Relaxed structures from a DFT study of these cases:
- an O vacancy with added F near the interface of amorphous HfO2 on amorphous In3GaZn2O8
- an O vacancy near the interface of amorphous HfO2 on amorphous In3GaZn2O8

They can include metastable forms and reference structures, such as a clean host or a free molecule. Learned potentials proposed many of the starting structures, and made any amorphous part.

A periodic cell (FGa10Hf40In30O160Zn20, net moment 1 μB), relaxed in r2SCAN:
261
Lattice="11 0 0 0 11 0 0 0 26.6804" pbc="T T T"
O 4.339 5.727 0.314
In 1.708 9.234 0.253
O 5.057 0.009 0.5
Ga 0.819 4.066 0.734
O 3.459 8.258 0.705
O 10.465 5.372 0.843
In 9.629 1.81 0.962
Zn 5.097 1.882 1.069
O 0.378 7.774 1.13
O 6.977 5.293 1.397
Zn 6.889 7.38 1.432
O 7.387 9.668 1.478
O 8.831 7.348 1.694
In 9.602 9.409 1.777
In 1.904 0.946 1.908
O 0.595 2.594 1.921
O 1.923 5.066 1.928
O 0.694 10.223 1.875
In 4.859 9.511 1.95
In 3.627 6.508 2.082
Zn 7.208 0.419 2.31
In 8.861 5.192 2.269
O 3.576 2.153 2.385
Ga 0.714 6.443 2.405
O 9.217 0.399 2.491
O 6.434 2.3 2.487
Zn 5.928 4.147 2.509
O 9.15 3.159 2.748
O 5.338 7.604 2.725
O 3.108 10.408 2.914
Zn 3.004 3.788 3.238
O 2.087 7.337 3.292
O 4.557 5.032 3.465
O 5.75 10.735 3.539
O 10.476 5.825 3.595
In 1.512 9.255 3.687
Zn 4.194 0.861 3.829
O 10.254 9.103 3.861
Zn 7.747 2.449 3.956
In 10.974 3.4 4.011
O 7.806 5.562 4.16
O 0.605 1.292 4.365
In 9.104 7.342 4.418
In 9.912 0.104 4.554
O 1.85 3.982 4.72
In 5.697 6.596 4.654
O 7.183 8.117 4.744
O 7.976 0.687 4.932
In 6.595 9.94 5.32
O 3.42 1.353 5.47
O 7.024 3.12 5.641
O 9.769 3.702 5.656
O 3.791 6.976 5.675
Ga 8.072 4.683 5.837
O 1.771 9.341 5.763
In 2.598 5.284 6.151
In 1.486 1.088 6.296
O 6.282 5.536 6.342
O 9.756 7.713 6.277
O 4.693 9.756 6.315
Ga 3.295 8.523 6.537
O 10.61 10.94 6.633
Zn 5.485 3.642 6.828
Zn 0.112 9.005 6.779
Ga 4.244 0.475 6.867
In 7.582 1.456 6.918
O 7.421 10.376 7.199
O 5.545 1.62 7.409
O 3.794 4.233 7.443
O 1.029 5.563 7.401
O 8.715 5.307 7.481
In 10.542 4.063 7.704
O 2.768 0.359 7.935
Ga 9.275 7.059 7.93
O 0.797 2.269 7.954
O 8.996 2.383 8.043
Zn 6.527 6.039 8.164
O 2.811 8.208 8.29
O 10.654 8.251 8.532
In 10.217 0.734 8.585
O 6.316 4.097 8.805
O 7.632 7.565 8.778
Zn 1.393 6.824 8.933
In 7.097 9.677 9.098
O 10.435 6.183 9.282
F 0.714 10.319 9.26
Zn 5.41 1.361 9.417
Zn 2.109 1.98 9.401
In 4.282 4.517 9.474
In 2.859 9.89 9.558
O 5.045 10.415 9.628
O 7.277 1.223 9.746
O 9.096 10.144 9.746
In 7.954 3.331 9.798
O 5.279 6.464 9.779
O 3.986 2.503 9.892
O 9.964 4.056 9.885
O 2.627 5.683 10.213
Ga 10.516 8.903 10.292
O 10.408 1.242 10.578
O 1.254 8.06 10.697
O 2.425 0.502 10.822
Ga 9.733 5.844 10.94
In 6.993 7.067 10.961
In 3.766 7.183 11.093
O 1.63 2.969 11.214
O 9.245 7.676 11.233
O 6.716 9.105 11.182
In 8.513 0.587 11.315
O 7.957 5.267 11.266
O 3.599 9.149 11.567
Ga 5.214 10.137 11.61
In 10.583 3.011 11.702
Zn 0.801 0.406 11.823
O 8.446 2.683 11.861
In 3.604 1.963 11.961
O 4.038 4.1 12.123
In 2.02 4.803 12.093
O 10.794 9.738 12.119
O 5.477 0.912 12.264
O 10.846 5.189 12.257
O 5.387 6.776 12.534
In 1.327 8.346 12.779
Zn 8.018 4.194 12.982
In 9.119 8.774 13.07
O 8.065 10.671 13.085
O 10.845 1.479 13.195
O 2.574 6.602 13.18
Ga 4.965 5.13 13.285
O 2.657 1.036 13.614
O 5.222 9.857 13.673
O 6.358 4.107 13.839
O 10.697 7.488 13.86
O 1.246 3.937 13.988
O 7.731 7.646 14.029
Zn 5.884 8.046 13.987
Hf 6.368 0.442 14.243
Zn 3.385 10.378 14.337
Hf 10.986 5.589 14.42
O 9.191 4.605 14.457
Zn 9.802 0.711 14.721
Hf 1.206 2.043 14.709
O 2.24 8.784 14.662
O 4.302 5.326 15.024
O 5.206 1.947 15.131
O 8.083 0.499 15.414
Hf 3.14 7.017 15.355
O 0.497 10.952 15.412
Zn 8.289 6.709 15.569
O 10.445 2.441 15.685
O 4.907 7.996 15.673
Hf 5.8 3.92 15.808
O 1.496 5.939 15.856
O 5.863 10.769 16.185
O 2.47 2.373 16.259
O 10.006 5.969 16.287
O 3.131 10.714 16.297
O 7.471 2.841 16.418
O 6.93 5.483 16.401
Hf 9.263 3.867 16.458
Hf 1.376 9.747 16.688
Hf 4.334 1.209 16.864
O 7.655 7.971 17.035
Hf 5.822 8.95 17.207
Hf 7.79 0.947 17.34
O 2.526 7.851 17.298
O 4.621 3.441 17.376
O 10.814 8.31 17.382
O 0.156 4.13 17.612
Hf 0.654 6.436 17.68
O 9.485 10.708 17.666
Hf 2.044 3.334 17.933
O 8.632 4.671 18.235
O 5.942 1.293 18.322
O 9.252 2.104 18.253
Hf 9.049 8.829 18.332
Hf 7.08 6.039 18.362
O 5.316 7.405 18.437
O 4.497 9.921 18.532
O 7.232 10.045 18.53
O 1.3 10.683 18.486
O 3.368 1.883 18.693
O 2.199 5.208 18.733
O 0.905 2.149 19.136
Hf 10.493 0.581 19.234
Hf 10.061 3.697 19.445
O 5.986 4.833 19.361
Hf 3.603 8.162 19.361
Hf 5.24 3.015 19.451
O 10.682 5.887 19.517
O 8.354 7.214 19.494
O 1.482 7.731 19.737
O 10.017 9.503 19.998
Hf 5.91 10.717 20.045
Hf 2.508 0.677 20.099
O 6.835 2.454 20.506
Hf 1.531 5.793 20.648
O 4.527 1.053 20.737
O 9.829 1.954 20.711
O 3.626 6.607 20.667
O 2.725 9.709 20.736
O 8.728 4.515 20.75
O 5.102 9.057 20.92
O 0.641 0.191 21.013
O 0.498 4.003 21.045
O 4.274 3.703 21.133
Hf 9.295 6.365 21.148
Hf 0.703 9.085 21.193
O 7.347 10.687 21.389
O 2.301 1.93 21.721
O 0.102 6.992 21.888
Hf 7.493 3.492 22
Hf 0.319 2.15 22.083
O 8.024 7.624 22.094
Hf 4.401 5.503 22.212
O 6.412 5.21 22.378
O 2.262 5.646 22.54
Hf 4.152 2.158 22.648
Hf 3.91 9.137 22.587
Hf 8.202 9.539 22.666
O 1.961 8.575 22.826
O 10.217 9.403 22.796
O 4.195 0.036 23.108
O 8.852 5.379 23.101
O 6.19 2.368 23.253
O 8.903 2.616 23.28
O 4.805 7.37 23.275
O 4.03 4.06 23.616
O 0.592 0.671 23.721
O 0.442 3.255 23.815
Hf 7.253 6.6 23.807
Hf 1.348 6.876 23.821
O 7.261 8.663 24.264
O 8.614 10.927 24.254
O 3.207 1.839 24.546
Hf 9.729 4.2 24.541
Hf 7.523 1.712 24.683
Hf 10.497 10.249 24.691
O 3.75 9.2 24.849
O 6.133 0.195 24.915
O 10.918 5.919 24.888
O 5.75 5.788 24.986
O 2.793 6.306 25.052
Hf 4.127 0.123 25.248
O 0.568 8.497 25.24
Hf 1.172 1.885 25.261
O 8.049 3.52 25.493
O 8.382 6.307 25.51
Hf 3.85 4.304 25.586
Hf 4.484 7.377 25.584
Hf 7.265 9.897 26.083
O 10.845 0.553 26.204
O 10.598 3.097 26.194
O 9.274 9.146 26.232
O 5.291 3.121 26.304
O 2.165 3.493 26.281
Zn 6.728 4.667 26.288
Hf 10.028 7.104 26.343
O 2.38 0.301 26.483
O 7.929 0.964 26.636
O 6.037 8.281 26.558

A periodic cell (FGa10Hf40In30O160Zn20, net moment 1 μB), relaxed in r2SCAN:
261
Lattice="11 0 0 0 11 0 0 0 26.6804" pbc="T T T"
O 4.332 5.688 0.324
In 1.727 9.246 0.287
O 5.08 10.974 0.485
Ga 0.831 4.068 0.732
O 3.457 8.201 0.7
In 9.607 1.821 0.936
O 10.524 5.395 0.912
Zn 5.075 1.84 1.051
O 0.387 7.786 1.136
O 6.972 5.258 1.434
Zn 6.897 7.347 1.399
O 7.426 9.638 1.465
O 8.84 7.319 1.567
In 9.608 9.376 1.797
O 0.542 2.603 1.877
In 4.883 9.437 1.901
O 0.682 10.206 1.92
In 1.843 0.95 1.998
O 1.918 4.979 2.045
In 3.653 6.445 2.106
Zn 7.23 0.367 2.333
In 8.861 5.276 2.321
O 3.545 2.148 2.371
Ga 0.723 6.433 2.39
O 9.232 0.401 2.474
O 6.374 2.221 2.528
Zn 5.898 4.078 2.477
O 9.098 3.211 2.725
O 5.385 7.547 2.743
O 3.128 10.343 2.817
O 2.12 7.294 3.272
Zn 3.008 3.736 3.351
O 4.569 4.973 3.503
O 5.792 10.616 3.519
Zn 4.283 0.79 3.689
O 10.519 5.864 3.668
In 1.57 9.215 3.705
Zn 7.746 2.422 3.941
In 10.938 3.474 3.922
O 10.254 9.069 3.879
O 0.622 1.388 4.2
O 7.905 5.65 4.232
In 9.973 0.124 4.52
In 5.771 6.577 4.668
In 9.233 7.387 4.702
O 8.001 0.667 4.903
O 1.854 3.808 4.929
O 7.261 8.098 4.905
O 3.357 1.132 5.257
In 6.59 9.938 5.368
O 7.074 3.113 5.636
O 9.803 3.668 5.645
O 3.881 6.935 5.719
O 1.813 9.051 5.729
Ga 8.101 4.667 5.843
In 1.512 1.711 6.111
In 2.619 5.324 6.224
O 6.332 5.511 6.369
O 4.714 9.81 6.392
O 10.739 0.129 6.483
O 9.899 7.995 6.565
Ga 3.375 8.511 6.581
Ga 4.147 0.593 6.812
In 7.668 1.418 6.897
Zn 5.572 3.603 6.897
Zn 0.342 9.26 6.952
O 7.518 10.345 7.203
O 5.622 1.562 7.337
O 8.827 5.382 7.418
O 3.893 4.306 7.496
O 1.033 5.497 7.496
O 3.088 2.107 7.618
In 10.508 4.021 7.708
F 2.623 10.79 7.685
Ga 9.143 7.118 7.949
O 0.66 2.249 8.008
O 8.997 2.357 8.104
Zn 6.38 6.099 8.175
O 2.876 8.056 8.314
In 10.312 0.592 8.543
O 6.347 4.115 8.798
O 7.529 7.591 8.764
O 0.483 9.758 8.87
Zn 1.474 6.72 8.976
In 7 9.736 9.095
Zn 5.372 1.314 9.346
O 10.413 7.025 9.299
Zn 2.13 2.124 9.385
In 4.35 4.494 9.594
In 2.592 9.71 9.624
O 4.904 10.4 9.605
O 7.234 1.148 9.733
O 9.042 10.029 9.737
In 7.972 3.322 9.782
O 9.995 4.255 9.82
O 5.275 6.454 9.844
O 4.106 2.511 10.038
O 2.657 5.646 10.252
Ga 10.491 8.81 10.254
O 10.395 1.212 10.518
O 2.309 0.509 10.621
O 1.359 8.026 10.718
Ga 9.774 5.916 10.792
In 7.007 7.098 11.014
In 3.756 7.199 11.145
O 1.634 2.984 11.176
O 7.979 5.279 11.193
O 6.629 9.128 11.165
In 8.518 0.548 11.26
O 9.163 7.678 11.345
In 10.576 3.038 11.593
Ga 5.139 10.162 11.569
O 3.535 9.174 11.651
Zn 0.779 0.415 11.794
O 8.461 2.689 11.787
In 3.588 1.946 11.98
In 2.009 4.805 12.125
O 10.827 9.707 12.071
O 4.011 4.099 12.188
O 10.854 5.25 12.186
O 5.446 0.896 12.281
O 5.392 6.785 12.562
In 1.345 8.364 12.808
Zn 8.03 4.229 12.913
O 10.819 1.512 13.137
In 9.147 8.805 13.12
O 8.1 10.701 13.075
O 2.586 6.612 13.202
Ga 4.972 5.137 13.308
O 2.579 0.973 13.539
O 5.21 9.858 13.697
O 6.384 4.116 13.822
O 10.713 7.515 13.888
O 1.207 3.93 13.966
Zn 5.878 8.062 14.008
O 7.728 7.701 14.071
Hf 6.357 0.428 14.236
Zn 3.382 10.369 14.339
O 9.188 4.602 14.42
Hf 10.965 5.595 14.392
Zn 9.756 0.717 14.643
Hf 1.16 2.027 14.691
O 2.229 8.782 14.701
O 4.309 5.318 15.046
O 5.188 1.935 15.104
O 8.073 0.457 15.415
Hf 3.133 7.005 15.374
O 0.461 10.947 15.375
Zn 8.279 6.714 15.573
O 10.412 2.425 15.655
O 4.894 7.991 15.688
Hf 5.806 3.902 15.79
O 1.479 5.924 15.843
O 2.447 2.377 16.222
O 5.85 10.77 16.194
O 9.992 5.96 16.267
O 3.102 10.729 16.288
O 7.468 2.816 16.397
Hf 9.246 3.866 16.436
O 6.939 5.461 16.392
Hf 1.348 9.747 16.663
Hf 4.332 1.204 16.856
O 7.641 7.953 17.052
Hf 5.814 8.945 17.216
Hf 7.786 0.927 17.335
O 2.51 7.835 17.305
O 4.629 3.416 17.357
O 10.801 8.297 17.374
O 0.137 4.113 17.589
Hf 0.64 6.422 17.667
O 9.48 10.69 17.666
Hf 2.024 3.32 17.91
O 9.242 2.088 18.247
O 8.622 4.656 18.221
O 5.936 1.281 18.321
Hf 9.042 8.815 18.338
Hf 7.072 6.028 18.357
O 5.305 7.396 18.438
O 4.486 9.914 18.533
O 7.227 10.036 18.536
O 1.288 10.675 18.472
O 3.354 1.875 18.677
O 2.182 5.189 18.72
O 0.891 2.142 19.123
Hf 10.485 0.569 19.231
Hf 5.231 3.002 19.441
Hf 10.051 3.683 19.433
O 5.975 4.82 19.352
Hf 3.585 8.155 19.354
O 10.673 5.873 19.506
O 8.343 7.197 19.496
O 1.47 7.72 19.739
O 10.008 9.488 20.002
Hf 2.499 0.666 20.09
Hf 5.906 10.711 20.05
O 6.824 2.436 20.498
Hf 1.522 5.78 20.641
O 4.514 1.044 20.73
O 9.821 1.943 20.706
O 8.715 4.503 20.735
O 3.615 6.593 20.652
O 2.716 9.699 20.731
O 5.095 9.052 20.923
O 0.635 0.181 21.007
O 0.485 3.993 21.039
O 4.267 3.691 21.125
Hf 9.29 6.35 21.145
Hf 0.697 9.072 21.195
O 7.339 10.674 21.401
O 2.292 1.923 21.713
O 0.097 6.978 21.887
Hf 7.487 3.477 21.988
Hf 0.311 2.141 22.081
O 8.023 7.614 22.097
Hf 4.396 5.494 22.197
O 6.408 5.197 22.38
O 2.259 5.635 22.533
Hf 4.142 2.15 22.642
Hf 3.905 9.124 22.587
Hf 8.2 9.526 22.675
O 1.959 8.559 22.823
O 10.217 9.393 22.802
O 4.168 0.03 23.108
O 8.854 5.37 23.085
O 6.182 2.355 23.241
O 8.898 2.605 23.268
O 4.799 7.35 23.272
O 4.036 4.054 23.606
O 0.601 0.666 23.726
O 0.439 3.246 23.809
Hf 7.255 6.581 23.805
Hf 1.349 6.861 23.825
O 7.259 8.642 24.274
O 8.615 10.914 24.257
Hf 9.725 4.195 24.532
O 3.216 1.848 24.561
Hf 7.516 1.699 24.669
Hf 10.508 10.238 24.696
O 3.758 9.184 24.849
O 6.127 0.18 24.897
O 10.926 5.903 24.899
O 5.758 5.779 25.005
O 2.798 6.282 25.049
Hf 4.119 0.11 25.247
O 0.586 8.493 25.25
Hf 1.169 1.884 25.268
O 8.042 3.505 25.479
O 8.398 6.268 25.5
Hf 3.862 4.274 25.578
Hf 4.474 7.355 25.583
Hf 7.269 9.893 26.077
O 10.837 0.56 26.204
O 10.588 3.119 26.182
O 9.283 9.142 26.212
O 5.306 3.103 26.316
O 2.162 3.505 26.276
Zn 6.749 4.658 26.304
Hf 10.03 7.114 26.342
O 2.377 0.294 26.493
O 7.915 0.957 26.627
O 6.018 8.283 26.576

A periodic cell (FGa10Hf40In30O160Zn20, charge +1), relaxed in r2SCAN:
261
Lattice="11 0 0 0 11 0 0 0 26.6804" pbc="T T T"
In 1.716 9.252 0.242
O 4.337 5.727 0.325
O 5.059 0.022 0.502
Ga 0.847 4.073 0.748
O 3.455 8.256 0.716
In 9.636 1.835 0.941
O 10.532 5.408 0.912
Zn 5.111 1.895 1.005
O 0.373 7.826 1.142
O 6.972 5.297 1.428
Zn 6.905 7.409 1.433
O 7.463 9.65 1.464
O 8.849 7.333 1.616
In 9.634 9.397 1.806
In 1.93 0.979 1.879
O 0.572 2.611 1.938
In 4.853 9.499 1.923
O 0.721 10.254 1.901
O 1.928 5.029 2.024
In 3.657 6.504 2.097
Zn 7.254 0.414 2.258
O 3.559 2.241 2.31
In 8.857 5.261 2.307
Ga 0.721 6.462 2.383
O 9.265 0.426 2.488
Zn 5.904 4.121 2.468
O 6.336 2.251 2.562
O 9.091 3.202 2.749
O 5.374 7.609 2.752
O 3.155 10.484 2.906
Zn 3.016 3.818 3.296
O 2.112 7.342 3.264
O 4.579 5.03 3.487
O 5.817 10.672 3.478
Zn 4.394 0.973 3.638
O 10.519 5.865 3.646
In 1.579 9.277 3.651
In 10.924 3.494 3.948
O 10.27 9.114 3.904
Zn 7.707 2.431 3.977
O 7.876 5.617 4.23
O 0.652 1.459 4.436
In 9.976 0.203 4.529
In 9.216 7.367 4.613
In 5.759 6.58 4.658
O 7.976 0.677 4.915
O 1.886 3.929 4.902
O 7.264 8.081 4.858
O 3.746 1.583 5.306
In 6.634 9.933 5.272
O 7.104 3.083 5.707
O 9.819 3.795 5.663
O 3.859 6.981 5.699
O 1.788 9.185 5.689
Ga 8.069 4.668 5.867
In 1.859 2.064 6.061
O 4.642 9.785 6.229
In 2.641 5.403 6.277
O 6.267 5.493 6.364
O 9.862 7.831 6.512
Ga 3.292 8.527 6.544
O 10.27 10.959 6.575
Ga 4.376 0.522 6.678
Zn 0.156 9.231 6.667
Zn 5.512 3.579 6.864
In 7.718 1.354 6.967
O 7.307 10.315 7.198
O 5.63 1.594 7.416
O 3.748 4.131 7.463
O 8.718 5.334 7.515
O 1.013 5.635 7.483
In 10.526 4.119 7.692
O 2.897 0.929 7.755
O 0.889 2.482 7.888
Ga 9.122 7.079 7.965
O 1.894 10.881 7.999
O 9.098 2.362 8.088
Zn 6.419 6.039 8.186
O 2.867 8.109 8.291
In 10.575 0.743 8.429
F 0.246 9.448 8.68
O 6.312 4.07 8.794
O 7.523 7.571 8.787
Zn 1.449 6.806 9.005
In 7.026 9.703 9.127
O 10.358 6.979 9.346
Zn 5.397 1.298 9.395
Zn 2.128 2.089 9.433
In 4.293 4.485 9.527
O 4.902 10.383 9.635
O 7.281 1.094 9.677
In 7.995 3.317 9.73
In 2.736 9.725 9.659
O 10.04 4.218 9.815
O 5.28 6.402 9.845
O 9.066 9.95 9.802
O 4.03 2.481 9.935
O 2.628 5.7 10.254
O 10.526 1.149 10.429
Ga 10.378 8.716 10.372
O 2.343 0.474 10.726
O 1.266 8.191 10.657
Ga 9.767 5.85 10.814
In 7.024 7.05 11.016
In 8.602 0.514 11.21
O 1.661 2.981 11.187
O 7.979 5.211 11.172
In 3.833 7.138 11.204
O 6.613 9.073 11.168
O 9.144 7.605 11.445
In 10.613 2.999 11.565
Ga 5.157 10.129 11.614
O 8.51 2.636 11.72
O 3.553 9.108 11.664
Zn 0.814 0.363 11.864
In 3.599 1.935 11.963
O 4.042 4.094 12.12
In 2.024 4.798 12.129
O 10.781 9.709 12.149
O 10.866 5.214 12.191
O 5.446 0.895 12.252
O 5.459 6.738 12.588
In 1.35 8.36 12.796
Zn 8.055 4.142 12.901
O 8.079 10.714 13.036
O 10.821 1.506 13.12
O 2.612 6.619 13.153
In 9.139 8.814 13.195
Ga 5.012 5.077 13.292
O 2.595 0.975 13.551
O 5.218 9.854 13.685
O 6.404 4.037 13.808
O 10.736 7.486 13.884
O 1.236 3.921 13.965
Zn 5.88 8.05 14.023
O 7.729 7.726 14.138
Hf 6.373 0.431 14.23
Zn 3.388 10.365 14.35
O 9.185 4.573 14.413
Hf 10.964 5.569 14.391
Zn 9.773 0.718 14.647
Hf 1.181 2.021 14.695
O 2.245 8.766 14.685
O 4.322 5.3 15.011
O 5.185 1.92 15.103
O 8.088 0.436 15.403
Hf 3.142 6.997 15.369
O 0.476 10.937 15.363
O 10.427 2.417 15.647
Zn 8.286 6.693 15.599
O 4.895 7.983 15.692
Hf 5.811 3.886 15.79
O 1.489 5.912 15.831
O 2.454 2.37 16.227
O 5.866 10.761 16.186
O 9.997 5.937 16.262
O 3.108 10.715 16.291
O 7.474 2.796 16.387
Hf 9.249 3.847 16.44
O 6.935 5.446 16.394
Hf 1.351 9.737 16.666
Hf 4.34 1.19 16.86
O 7.643 7.936 17.069
Hf 5.823 8.939 17.219
Hf 7.793 0.911 17.328
O 2.509 7.827 17.291
O 4.644 3.406 17.356
O 10.802 8.285 17.369
O 0.142 4.105 17.59
Hf 0.648 6.413 17.66
O 9.489 10.682 17.661
Hf 2.028 3.316 17.914
O 9.249 2.084 18.238
O 8.623 4.648 18.222
O 5.947 1.275 18.321
Hf 9.048 8.807 18.342
Hf 7.072 6.023 18.362
O 5.305 7.392 18.437
O 4.494 9.915 18.526
O 7.235 10.031 18.533
O 1.29 10.671 18.469
O 3.361 1.872 18.675
O 2.188 5.187 18.717
O 0.899 2.137 19.129
Hf 10.489 0.566 19.229
Hf 5.237 2.997 19.443
Hf 10.052 3.683 19.434
O 5.977 4.817 19.361
Hf 3.594 8.156 19.356
O 10.679 5.875 19.503
O 8.344 7.191 19.502
O 1.48 7.724 19.737
O 10.014 9.487 20.002
Hf 5.913 10.714 20.046
Hf 2.504 0.669 20.089
O 6.829 2.433 20.505
Hf 1.528 5.784 20.638
O 4.521 1.048 20.728
O 9.823 1.945 20.705
O 8.724 4.506 20.744
O 3.621 6.594 20.652
O 2.722 9.704 20.731
O 5.097 9.052 20.915
O 0.639 0.185 21.005
O 0.492 3.995 21.037
O 4.276 3.694 21.13
Hf 9.296 6.356 21.145
Hf 0.703 9.075 21.192
O 7.343 10.678 21.399
O 2.3 1.924 21.714
O 0.103 6.986 21.885
Hf 7.49 3.48 21.989
Hf 0.319 2.146 22.07
O 8.031 7.625 22.099
Hf 4.402 5.499 22.196
O 6.415 5.205 22.381
O 2.264 5.64 22.532
Hf 4.151 2.157 22.639
Hf 3.911 9.133 22.581
Hf 8.203 9.538 22.677
O 1.964 8.566 22.823
O 10.218 9.409 22.802
O 4.197 0.034 23.105
O 8.861 5.382 23.098
O 6.189 2.366 23.257
O 8.893 2.617 23.284
O 4.804 7.366 23.271
O 4.037 4.065 23.61
O 0.604 0.676 23.718
O 0.442 3.255 23.807
Hf 7.259 6.593 23.797
Hf 1.354 6.868 23.818
O 7.264 8.652 24.277
O 8.613 10.929 24.276
Hf 9.735 4.205 24.535
O 3.219 1.848 24.55
Hf 7.516 1.724 24.689
Hf 10.509 10.254 24.688
O 6.14 0.193 24.921
O 10.928 5.917 24.903
O 3.749 9.198 24.851
O 5.76 5.802 25
O 2.804 6.303 25.052
Hf 4.135 0.12 25.236
Hf 1.179 1.904 25.248
O 0.585 8.502 25.238
O 8.075 3.515 25.515
O 8.392 6.286 25.513
Hf 3.87 4.308 25.579
Hf 4.486 7.38 25.58
Hf 7.292 9.893 26.075
O 10.85 0.579 26.2
O 10.621 3.134 26.202
O 9.298 9.15 26.216
O 5.342 3.143 26.278
O 2.189 3.498 26.297
Zn 6.779 4.706 26.292
Hf 10.028 7.119 26.344
O 2.385 0.304 26.475
O 6.019 8.315 26.583
O 7.911 0.977 26.67
